Relaxed structures from a DFT study of the reaction GeH2(g) → GeH2* (addition to dangling bonds; the Ge atom bridges the two sites) at the two atoms of the upper terrace's last dimer (bare Si and bare Si) on clean Si(001)-2×1 with rebonded SB steps

They can include metastable forms and reference structures, such as a clean host or a free molecule. Learned potentials proposed many of the starting structures, and made any amorphous part.

A slab (GeH66Si204), relaxed in r2SCAN+rVV10 with the first 128 atoms held:
271
Lattice="15.3748 0 0 0 30.7495 0 0 0 27.5" pbc="T T F"
H 1.922 0.789 6
H 5.766 0.789 6
H 9.609 0.789 6
H 13.453 0.789 6
H 1.922 3.055 6
H 5.766 3.055 6
H 9.609 3.055 6
H 13.453 3.055 6
H 1.922 4.633 6
H 5.766 4.633 6
H 9.609 4.633 6
H 13.453 4.633 6
H 1.922 6.899 6
H 5.766 6.899 6
H 9.609 6.899 6
H 13.453 6.899 6
H 1.922 8.476 6
H 5.766 8.476 6
H 9.609 8.476 6
H 13.453 8.476 6
H 1.922 10.742 6
H 5.766 10.742 6
H 9.609 10.742 6
H 13.453 10.742 6
H 1.922 12.32 6
H 5.766 12.32 6
H 9.609 12.32 6
H 13.453 12.32 6
H 1.922 14.586 6
H 5.766 14.586 6
H 9.609 14.586 6
H 13.453 14.586 6
H 1.922 16.164 6
H 5.766 16.164 6
H 9.609 16.164 6
H 13.453 16.164 6
H 1.922 18.43 6
H 5.766 18.43 6
H 9.609 18.43 6
H 13.453 18.43 6
H 1.922 20.007 6
H 5.766 20.007 6
H 9.609 20.007 6
H 13.453 20.007 6
H 1.922 22.273 6
H 5.766 22.273 6
H 9.609 22.273 6
H 13.453 22.273 6
H 1.922 23.851 6
H 5.766 23.851 6
H 9.609 23.851 6
H 13.453 23.851 6
H 1.922 26.117 6
H 5.766 26.117 6
H 9.609 26.117 6
H 13.453 26.117 6
H 1.922 27.695 6
H 5.766 27.695 6
H 9.609 27.695 6
H 13.453 27.695 6
H 1.922 29.961 6
H 5.766 29.961 6
H 9.609 29.961 6
H 13.453 29.961 6
Si 1.922 1.922 6.968
Si 5.766 1.922 6.968
Si 9.609 1.922 6.968
Si 13.453 1.922 6.968
Si 1.922 5.766 6.968
Si 5.766 5.766 6.968
Si 9.609 5.766 6.968
Si 13.453 5.766 6.968
Si 1.922 9.609 6.968
Si 5.766 9.609 6.968
Si 9.609 9.609 6.968
Si 13.453 9.609 6.968
Si 1.922 13.453 6.968
Si 5.766 13.453 6.968
Si 9.609 13.453 6.968
Si 13.453 13.453 6.968
Si 1.922 17.297 6.968
Si 5.766 17.297 6.968
Si 9.609 17.297 6.968
Si 13.453 17.297 6.968
Si 1.922 21.14 6.968
Si 5.766 21.14 6.968
Si 9.609 21.14 6.968
Si 13.453 21.14 6.968
Si 1.922 24.984 6.968
Si 5.766 24.984 6.968
Si 9.609 24.984 6.968
Si 13.453 24.984 6.968
Si 1.922 28.828 6.968
Si 5.766 28.828 6.968
Si 9.609 28.828 6.968
Si 13.453 28.828 6.968
Si 0 1.922 8.327
Si 3.844 1.922 8.327
Si 7.687 1.922 8.327
Si 11.531 1.922 8.327
Si 0 5.766 8.327
Si 3.844 5.766 8.327
Si 7.687 5.766 8.327
Si 11.531 5.766 8.327
Si 0 9.609 8.327
Si 3.844 9.609 8.327
Si 7.687 9.609 8.327
Si 11.531 9.609 8.327
Si 0 13.453 8.327
Si 3.844 13.453 8.327
Si 7.687 13.453 8.327
Si 11.531 13.453 8.327
Si 0 17.297 8.327
Si 3.844 17.297 8.327
Si 7.687 17.297 8.327
Si 11.531 17.297 8.327
Si 0 21.14 8.327
Si 3.844 21.14 8.327
Si 7.687 21.14 8.327
Si 11.531 21.14 8.327
Si 0 24.984 8.327
Si 3.844 24.984 8.327
Si 7.687 24.984 8.327
Si 11.531 24.984 8.327
Si 0 28.828 8.327
Si 3.844 28.828 8.327
Si 7.687 28.828 8.327
Si 11.531 28.828 8.327
Si -0.001 3.834 9.616
Si 7.687 3.834 9.615
Si 3.841 3.854 9.615
Si 11.53 3.853 9.615
Si 0.002 11.53 9.618
Si 3.883 11.513 9.617
Si 7.682 11.524 9.609
Si 11.565 11.514 9.626
Si 0.014 26.907 9.617
Si 3.892 26.923 9.619
Si 7.702 26.907 9.618
Si 11.58 26.923 9.618
Si 3.855 15.377 9.675
Si 7.665 15.375 9.677
Si 11.544 15.379 9.671
Si 15.342 15.376 9.671
Si 3.872 19.221 9.714
Si 7.659 19.218 9.712
Si 11.561 19.218 9.719
Si 15.343 19.218 9.711
Si 3.849 23.061 9.674
Si 7.649 23.064 9.67
Si 11.537 23.061 9.673
Si 15.339 23.063 9.671
Si 3.837 7.708 9.779
Si 7.688 7.704 9.795
Si 11.532 7.707 9.779
Si 15.369 7.706 9.798
Si 3.84 30.737 9.792
Si 7.685 30.724 9.783
Si 11.528 30.736 9.792
Si 15.372 30.724 9.783
Si 1.92 3.845 10.939
Si 5.764 3.842 10.937
Si 9.608 3.839 10.939
Si 13.451 3.844 10.939
Si 1.947 11.494 10.881
Si 9.61 11.469 10.878
Si 1.956 26.946 10.886
Si 9.645 26.939 10.886
Si 5.796 11.568 10.97
Si 13.482 11.567 10.979
Si 1.908 15.359 10.963
Si 9.608 15.356 10.972
Si 1.918 19.22 11.011
Si 9.606 19.207 11.019
Si 1.903 23.081 10.966
Si 9.588 23.075 10.961
Si 5.805 26.868 10.971
Si 13.492 26.867 10.97
Si 5.755 15.411 11.079
Si 13.438 15.415 11.078
Si 5.745 23.031 11.079
Si 13.433 23.029 11.077
Si 1.921 7.736 11.228
Si 5.754 7.739 11.22
Si 9.617 7.725 11.224
Si 13.442 7.755 11.235
Si 5.767 19.227 11.18
Si 13.458 19.219 11.188
Si 1.911 30.704 11.227
Si 5.767 30.689 11.226
Si 9.599 30.7 11.226
Si 13.455 30.688 11.225
Si 1.921 13.389 12.201
Si 9.627 13.367 12.168
Si 9.612 25.044 12.205
Si 1.926 25.051 12.204
Si 1.901 17.27 12.313
Si 9.605 17.261 12.333
Si 1.901 21.169 12.316
Si 9.588 21.166 12.312
Si 5.738 13.453 12.357
Si 13.409 13.457 12.351
Si 5.734 24.988 12.36
Si 13.424 24.986 12.357
Si 1.811 2.011 12.457
Si 5.865 2.003 12.454
Si 9.5 2.007 12.458
Si 13.554 2.003 12.454
Si 2.028 5.679 12.457
Si 5.655 5.681 12.455
Si 9.718 5.672 12.456
Si 13.342 5.686 12.456
Si 2 9.799 12.53
Si 5.649 9.795 12.545
Si 9.726 9.773 12.528
Si 2 28.646 12.536
Si 9.687 28.642 12.534
Si 13.334 9.815 12.573
Si 5.762 17.267 12.551
Si 13.458 17.258 12.567
Si 5.774 21.188 12.561
Si 13.463 21.186 12.557
Si 5.66 28.629 12.553
Si 13.349 28.627 12.551
Si 3.84 2.902 13.192
Si 11.528 2.899 13.192
Si 7.684 4.787 13.186
Si 15.37 4.79 13.188
Si 7.697 10.644 13.296
Si 15.362 10.704 13.344
Si 7.68 27.733 13.342
Si 15.369 27.733 13.343
Si 7.743 13.103 13.532
Si 3.802 12.938 13.608
Si 11.455 12.995 13.582
Si 0.028 13.16 13.564
Si 0.038 25.28 13.573
Si 7.725 25.282 13.572
Si 3.801 25.507 13.615
Si 11.491 25.502 13.613
Si 0.104 17.086 13.835
Si 3.738 17.134 13.801
Si 11.434 17.127 13.829
Si 7.781 17.169 13.822
Si 3.742 21.315 13.799
Si 11.429 21.304 13.791
Si 0.103 21.355 13.837
Si 7.793 21.384 13.836
Si 7.681 2.559 13.901
Si 15.368 2.562 13.901
Si 3.843 5.131 13.908
Si 11.531 5.127 13.908
Si 3.811 10.451 13.977
Si 11.503 10.486 14.008
Si 3.812 27.997 13.984
Si 11.5 27.992 13.981
Si 2.869 14.946 14.405
Si 2.873 23.497 14.41
Si 10.563 23.493 14.41
Si 2.928 19.226 14.571
Si 10.663 19.22 14.633
Si 0.704 19.221 14.745
Si 8.434 19.264 14.734
Si 8.406 15.039 14.828
Si 10.822 14.99 14.794
Si 0.647 15.012 15.033
Si 0.65 23.426 15.037
Si 8.339 23.44 15.049
Ge 9.643 15.031 16.866
H 9.621 13.77 17.721
H 9.644 16.302 17.708

A slab (GeH66Si204), relaxed in r2SCAN+rVV10 with the first 128 atoms held:
271
Lattice="15.3748 0 0 0 30.7495 0 0 0 27.5" pbc="T T F"
H 1.922 0.789 6
H 5.766 0.789 6
H 9.609 0.789 6
H 13.453 0.789 6
H 1.922 3.055 6
H 5.766 3.055 6
H 9.609 3.055 6
H 13.453 3.055 6
H 1.922 4.633 6
H 5.766 4.633 6
H 9.609 4.633 6
H 13.453 4.633 6
H 1.922 6.899 6
H 5.766 6.899 6
H 9.609 6.899 6
H 13.453 6.899 6
H 1.922 8.476 6
H 5.766 8.476 6
H 9.609 8.476 6
H 13.453 8.476 6
H 1.922 10.742 6
H 5.766 10.742 6
H 9.609 10.742 6
H 13.453 10.742 6
H 1.922 12.32 6
H 5.766 12.32 6
H 9.609 12.32 6
H 13.453 12.32 6
H 1.922 14.586 6
H 5.766 14.586 6
H 9.609 14.586 6
H 13.453 14.586 6
H 1.922 16.164 6
H 5.766 16.164 6
H 9.609 16.164 6
H 13.453 16.164 6
H 1.922 18.43 6
H 5.766 18.43 6
H 9.609 18.43 6
H 13.453 18.43 6
H 1.922 20.007 6
H 5.766 20.007 6
H 9.609 20.007 6
H 13.453 20.007 6
H 1.922 22.273 6
H 5.766 22.273 6
H 9.609 22.273 6
H 13.453 22.273 6
H 1.922 23.851 6
H 5.766 23.851 6
H 9.609 23.851 6
H 13.453 23.851 6
H 1.922 26.117 6
H 5.766 26.117 6
H 9.609 26.117 6
H 13.453 26.117 6
H 1.922 27.695 6
H 5.766 27.695 6
H 9.609 27.695 6
H 13.453 27.695 6
H 1.922 29.961 6
H 5.766 29.961 6
H 9.609 29.961 6
H 13.453 29.961 6
Si 1.922 1.922 6.968
Si 5.766 1.922 6.968
Si 9.609 1.922 6.968
Si 13.453 1.922 6.968
Si 1.922 5.766 6.968
Si 5.766 5.766 6.968
Si 9.609 5.766 6.968
Si 13.453 5.766 6.968
Si 1.922 9.609 6.968
Si 5.766 9.609 6.968
Si 9.609 9.609 6.968
Si 13.453 9.609 6.968
Si 1.922 13.453 6.968
Si 5.766 13.453 6.968
Si 9.609 13.453 6.968
Si 13.453 13.453 6.968
Si 1.922 17.297 6.968
Si 5.766 17.297 6.968
Si 9.609 17.297 6.968
Si 13.453 17.297 6.968
Si 1.922 21.14 6.968
Si 5.766 21.14 6.968
Si 9.609 21.14 6.968
Si 13.453 21.14 6.968
Si 1.922 24.984 6.968
Si 5.766 24.984 6.968
Si 9.609 24.984 6.968
Si 13.453 24.984 6.968
Si 1.922 28.828 6.968
Si 5.766 28.828 6.968
Si 9.609 28.828 6.968
Si 13.453 28.828 6.968
Si 0 1.922 8.327
Si 3.844 1.922 8.327
Si 7.687 1.922 8.327
Si 11.531 1.922 8.327
Si 0 5.766 8.327
Si 3.844 5.766 8.327
Si 7.687 5.766 8.327
Si 11.531 5.766 8.327
Si 0 9.609 8.327
Si 3.844 9.609 8.327
Si 7.687 9.609 8.327
Si 11.531 9.609 8.327
Si 0 13.453 8.327
Si 3.844 13.453 8.327
Si 7.687 13.453 8.327
Si 11.531 13.453 8.327
Si 0 17.297 8.327
Si 3.844 17.297 8.327
Si 7.687 17.297 8.327
Si 11.531 17.297 8.327
Si 0 21.14 8.327
Si 3.844 21.14 8.327
Si 7.687 21.14 8.327
Si 11.531 21.14 8.327
Si 0 24.984 8.327
Si 3.844 24.984 8.327
Si 7.687 24.984 8.327
Si 11.531 24.984 8.327
Si 0 28.828 8.327
Si 3.844 28.828 8.327
Si 7.687 28.828 8.327
Si 11.531 28.828 8.327
Si -0.001 3.834 9.616
Si 7.687 3.834 9.615
Si 3.842 3.854 9.615
Si 11.53 3.854 9.615
Si 0.002 11.53 9.619
Si 3.886 11.514 9.619
Si 7.683 11.525 9.61
Si 11.57 11.514 9.623
Si 0.014 26.907 9.617
Si 3.892 26.923 9.619
Si 7.701 26.907 9.618
Si 11.579 26.923 9.618
Si 3.852 15.377 9.673
Si 7.659 15.374 9.673
Si 11.545 15.379 9.669
Si 15.342 15.376 9.671
Si 3.874 19.22 9.716
Si 7.658 19.218 9.711
Si 11.563 19.218 9.717
Si 15.343 19.218 9.711
Si 3.849 23.061 9.674
Si 7.65 23.064 9.67
Si 11.536 23.06 9.675
Si 15.338 23.063 9.672
Si 3.838 7.709 9.781
Si 7.687 7.704 9.796
Si 11.531 7.708 9.781
Si 15.369 7.706 9.798
Si 3.84 30.737 9.793
Si 7.685 30.724 9.783
Si 11.528 30.736 9.792
Si 15.372 30.724 9.783
Si 1.921 3.845 10.939
Si 5.764 3.843 10.938
Si 9.609 3.841 10.939
Si 13.451 3.845 10.939
Si 1.948 11.493 10.882
Si 9.616 11.466 10.872
Si 1.955 26.946 10.887
Si 9.644 26.94 10.887
Si 5.798 11.57 10.975
Si 13.482 11.569 10.981
Si 1.907 15.359 10.964
Si 9.605 15.354 10.962
Si 1.917 19.22 11.011
Si 9.607 19.209 11.013
Si 1.903 23.081 10.965
Si 9.587 23.074 10.965
Si 5.804 26.868 10.971
Si 13.491 26.866 10.97
Si 5.751 15.411 11.075
Si 13.438 15.414 11.077
Si 5.746 23.03 11.078
Si 13.433 23.027 11.079
Si 1.922 7.736 11.228
Si 5.756 7.744 11.224
Si 9.615 7.729 11.226
Si 13.441 7.756 11.235
Si 5.77 19.223 11.183
Si 13.457 19.217 11.189
Si 1.911 30.704 11.228
Si 5.768 30.688 11.226
Si 9.599 30.701 11.227
Si 13.455 30.688 11.226
Si 1.924 13.388 12.2
Si 9.626 13.363 12.155
Si 9.613 25.045 12.205
Si 1.926 25.051 12.204
Si 1.9 17.269 12.314
Si 9.598 17.261 12.317
Si 1.9 21.17 12.313
Si 9.587 21.162 12.315
Si 5.74 13.459 12.358
Si 13.408 13.46 12.355
Si 5.735 24.987 12.359
Si 13.423 24.985 12.358
Si 1.812 2.011 12.457
Si 5.866 2.003 12.454
Si 9.5 2.008 12.457
Si 13.554 2.003 12.454
Si 2.028 5.679 12.457
Si 5.656 5.682 12.455
Si 9.718 5.674 12.457
Si 13.342 5.686 12.455
Si 2.002 9.798 12.532
Si 9.718 9.781 12.532
Si 1.999 28.646 12.537
Si 9.687 28.643 12.536
Si 5.654 9.802 12.553
Si 13.332 9.816 12.574
Si 5.77 17.258 12.552
Si 13.457 17.255 12.567
Si 5.773 21.187 12.559
Si 13.462 21.183 12.56
Si 5.661 28.628 12.552
Si 13.348 28.627 12.551
Si 3.841 2.902 13.192
Si 11.529 2.9 13.192
Si 7.685 4.788 13.187
Si 15.371 4.79 13.188
Si 7.697 10.669 13.31
Si 15.362 10.703 13.34
Si 7.681 27.734 13.345
Si 15.368 27.732 13.344
Si 7.749 13.136 13.535
Si 3.803 12.939 13.61
Si 11.451 12.992 13.583
Si 0.03 13.16 13.562
Si 0.038 25.279 13.573
Si 7.725 25.281 13.573
Si 3.802 25.508 13.615
Si 11.49 25.5 13.615
Si 0.104 17.09 13.837
Si 3.741 17.13 13.799
Si 7.79 17.122 13.823
Si 11.421 17.133 13.812
Si 0.105 21.349 13.837
Si 3.741 21.315 13.796
Si 11.427 21.297 13.794
Si 7.789 21.377 13.837
Si 7.681 2.56 13.901
Si 15.369 2.562 13.901
Si 3.843 5.13 13.907
Si 11.532 5.128 13.908
Si 3.811 10.451 13.983
Si 11.497 10.482 14.013
Si 3.812 27.998 13.985
Si 11.5 27.992 13.982
Si 2.872 14.947 14.41
Si 2.873 23.498 14.409
Si 10.567 23.488 14.414
Si 2.928 19.223 14.565
Si 10.665 19.217 14.65
Si 10.752 14.985 14.746
Si 8.437 19.242 14.702
Si 0.704 19.22 14.762
Si 8.375 15.024 14.923
Si 0.649 15.014 15.025
Si 0.649 23.423 15.035
Si 8.342 23.435 15.042
H 11.059 15.102 16.299
H 9.474 13.492 17.054
Ge 9.338 15.069 17.171

A slab (GeH66Si204), relaxed in r2SCAN+rVV10 with the first 128 atoms held:
271
Lattice="15.3748 0 0 0 30.7495 0 0 0 27.5" pbc="T T F"
H 1.922 0.789 6
H 5.766 0.789 6
H 9.609 0.789 6
H 13.453 0.789 6
H 1.922 3.055 6
H 5.766 3.055 6
H 9.609 3.055 6
H 13.453 3.055 6
H 1.922 4.633 6
H 5.766 4.633 6
H 9.609 4.633 6
H 13.453 4.633 6
H 1.922 6.899 6
H 5.766 6.899 6
H 9.609 6.899 6
H 13.453 6.899 6
H 1.922 8.476 6
H 5.766 8.476 6
H 9.609 8.476 6
H 13.453 8.476 6
H 1.922 10.742 6
H 5.766 10.742 6
H 9.609 10.742 6
H 13.453 10.742 6
H 1.922 12.32 6
H 5.766 12.32 6
H 9.609 12.32 6
H 13.453 12.32 6
H 1.922 14.586 6
H 5.766 14.586 6
H 9.609 14.586 6
H 13.453 14.586 6
H 1.922 16.164 6
H 5.766 16.164 6
H 9.609 16.164 6
H 13.453 16.164 6
H 1.922 18.43 6
H 5.766 18.43 6
H 9.609 18.43 6
H 13.453 18.43 6
H 1.922 20.007 6
H 5.766 20.007 6
H 9.609 20.007 6
H 13.453 20.007 6
H 1.922 22.273 6
H 5.766 22.273 6
H 9.609 22.273 6
H 13.453 22.273 6
H 1.922 23.851 6
H 5.766 23.851 6
H 9.609 23.851 6
H 13.453 23.851 6
H 1.922 26.117 6
H 5.766 26.117 6
H 9.609 26.117 6
H 13.453 26.117 6
H 1.922 27.695 6
H 5.766 27.695 6
H 9.609 27.695 6
H 13.453 27.695 6
H 1.922 29.961 6
H 5.766 29.961 6
H 9.609 29.961 6
H 13.453 29.961 6
Si 1.922 1.922 6.968
Si 5.766 1.922 6.968
Si 9.609 1.922 6.968
Si 13.453 1.922 6.968
Si 1.922 5.766 6.968
Si 5.766 5.766 6.968
Si 9.609 5.766 6.968
Si 13.453 5.766 6.968
Si 1.922 9.609 6.968
Si 5.766 9.609 6.968
Si 9.609 9.609 6.968
Si 13.453 9.609 6.968
Si 1.922 13.453 6.968
Si 5.766 13.453 6.968
Si 9.609 13.453 6.968
Si 13.453 13.453 6.968
Si 1.922 17.297 6.968
Si 5.766 17.297 6.968
Si 9.609 17.297 6.968
Si 13.453 17.297 6.968
Si 1.922 21.14 6.968
Si 5.766 21.14 6.968
Si 9.609 21.14 6.968
Si 13.453 21.14 6.968
Si 1.922 24.984 6.968
Si 5.766 24.984 6.968
Si 9.609 24.984 6.968
Si 13.453 24.984 6.968
Si 1.922 28.828 6.968
Si 5.766 28.828 6.968
Si 9.609 28.828 6.968
Si 13.453 28.828 6.968
Si 0 1.922 8.327
Si 3.844 1.922 8.327
Si 7.687 1.922 8.327
Si 11.531 1.922 8.327
Si 0 5.766 8.327
Si 3.844 5.766 8.327
Si 7.687 5.766 8.327
Si 11.531 5.766 8.327
Si 0 9.609 8.327
Si 3.844 9.609 8.327
Si 7.687 9.609 8.327
Si 11.531 9.609 8.327
Si 0 13.453 8.327
Si 3.844 13.453 8.327
Si 7.687 13.453 8.327
Si 11.531 13.453 8.327
Si 0 17.297 8.327
Si 3.844 17.297 8.327
Si 7.687 17.297 8.327
Si 11.531 17.297 8.327
Si 0 21.14 8.327
Si 3.844 21.14 8.327
Si 7.687 21.14 8.327
Si 11.531 21.14 8.327
Si 0 24.984 8.327
Si 3.844 24.984 8.327
Si 7.687 24.984 8.327
Si 11.531 24.984 8.327
Si 0 28.828 8.327
Si 3.844 28.828 8.327
Si 7.687 28.828 8.327
Si 11.531 28.828 8.327
Si -0.001 3.834 9.615
Si 7.687 3.834 9.615
Si 3.842 3.854 9.615
Si 11.53 3.853 9.615
Si 0.002 11.529 9.618
Si 3.883 11.514 9.618
Si 7.682 11.524 9.61
Si 11.565 11.514 9.626
Si 0.014 26.908 9.618
Si 3.891 26.923 9.618
Si 7.702 26.907 9.618
Si 11.579 26.923 9.618
Si 3.857 15.377 9.675
Si 7.666 15.375 9.677
Si 11.547 15.38 9.67
Si 15.344 15.376 9.671
Si 3.871 19.221 9.714
Si 7.657 19.218 9.712
Si 11.56 19.218 9.719
Si 15.342 19.218 9.711
Si 3.852 23.061 9.674
Si 7.65 23.063 9.67
Si 11.539 23.061 9.673
Si 15.34 23.063 9.671
Si 3.837 7.708 9.78
Si 7.688 7.704 9.795
Si 11.532 7.707 9.78
Si 15.369 7.706 9.798
Si 3.84 30.736 9.793
Si 7.685 30.724 9.783
Si 11.528 30.736 9.792
Si 15.372 30.724 9.783
Si 1.92 3.844 10.939
Si 5.764 3.842 10.938
Si 9.608 3.84 10.938
Si 13.451 3.844 10.939
Si 1.947 11.492 10.882
Si 9.609 11.469 10.879
Si 1.955 26.947 10.886
Si 9.644 26.941 10.887
Si 5.795 11.567 10.97
Si 13.481 11.566 10.979
Si 1.91 15.358 10.963
Si 9.611 15.356 10.97
Si 1.916 19.22 11.012
Si 9.604 19.207 11.019
Si 1.905 23.081 10.964
Si 9.59 23.075 10.96
Si 5.804 26.868 10.971
Si 13.491 26.868 10.97
Si 5.757 15.411 11.079
Si 13.441 15.415 11.078
Si 5.747 23.029 11.08
Si 13.436 23.028 11.078
Si 1.921 7.737 11.229
Si 5.755 7.741 11.221
Si 9.617 7.727 11.224
Si 13.442 7.756 11.235
Si 5.765 19.227 11.179
Si 13.455 19.218 11.187
Si 1.911 30.702 11.227
Si 5.767 30.687 11.226
Si 9.599 30.699 11.227
Si 13.455 30.687 11.225
Si 1.924 13.387 12.199
Si 9.627 13.368 12.168
Si 9.614 25.044 12.204
Si 1.925 25.051 12.203
Si 13.407 13.457 12.35
Si 1.903 17.267 12.314
Si 9.607 17.26 12.331
Si 1.901 21.172 12.313
Si 9.588 21.167 12.311
Si 5.737 13.453 12.355
Si 5.734 24.987 12.359
Si 13.423 24.986 12.356
Si 1.812 2.009 12.456
Si 5.865 2.001 12.453
Si 9.501 2.006 12.457
Si 13.553 2.002 12.453
Si 2.027 5.679 12.457
Si 5.655 5.682 12.454
Si 9.718 5.673 12.456
Si 13.343 5.686 12.455
Si 2.002 9.798 12.533
Si 5.649 9.797 12.547
Si 9.727 9.776 12.53
Si 1.998 28.645 12.538
Si 9.687 28.642 12.538
Si 13.334 9.815 12.575
Si 5.764 17.267 12.551
Si 13.46 17.259 12.567
Si 5.774 21.186 12.561
Si 13.464 21.184 12.557
Si 5.66 28.627 12.553
Si 13.348 28.627 12.553
Si 3.84 2.901 13.191
Si 11.529 2.899 13.191
Si 7.685 4.787 13.186
Si 15.37 4.788 13.187
Si 7.698 10.645 13.301
Si 15.363 10.701 13.345
Si 7.68 27.734 13.346
Si 15.367 27.734 13.348
Si 7.742 13.105 13.531
Si 3.801 12.936 13.609
Si 11.455 12.992 13.583
Si 0.028 13.16 13.558
Si 0.036 25.28 13.572
Si 7.725 25.281 13.571
Si 3.8 25.507 13.614
Si 11.491 25.504 13.613
Si 0.107 17.101 13.837
Si 3.742 17.128 13.803
Si 11.436 17.12 13.828
Si 7.784 17.181 13.821
Si 0.106 21.339 13.837
Si 3.742 21.317 13.8
Si 11.43 21.31 13.79
Si 7.795 21.366 13.836
Si 7.681 2.559 13.898
Si 15.368 2.559 13.899
Si 3.842 5.13 13.906
Si 11.532 5.126 13.906
Si 3.811 10.447 13.986
Si 11.503 10.483 14.015
Si 3.812 27.997 13.986
Si 11.501 27.996 13.987
Si 2.873 14.946 14.408
Si 2.868 23.497 14.406
Si 10.563 23.494 14.41
Si 2.909 19.223 14.546
Si 10.639 19.217 14.594
Si 8.402 15.044 14.825
Si 10.817 14.986 14.794
Si 0.688 19.22 14.805
Si 8.413 19.259 14.795
Si 0.649 15.018 15.016
Si 0.646 23.419 15.028
Si 8.339 23.432 15.038
Ge 9.638 15.032 16.865
H 9.612 13.772 17.72
H 9.64 16.304 17.706
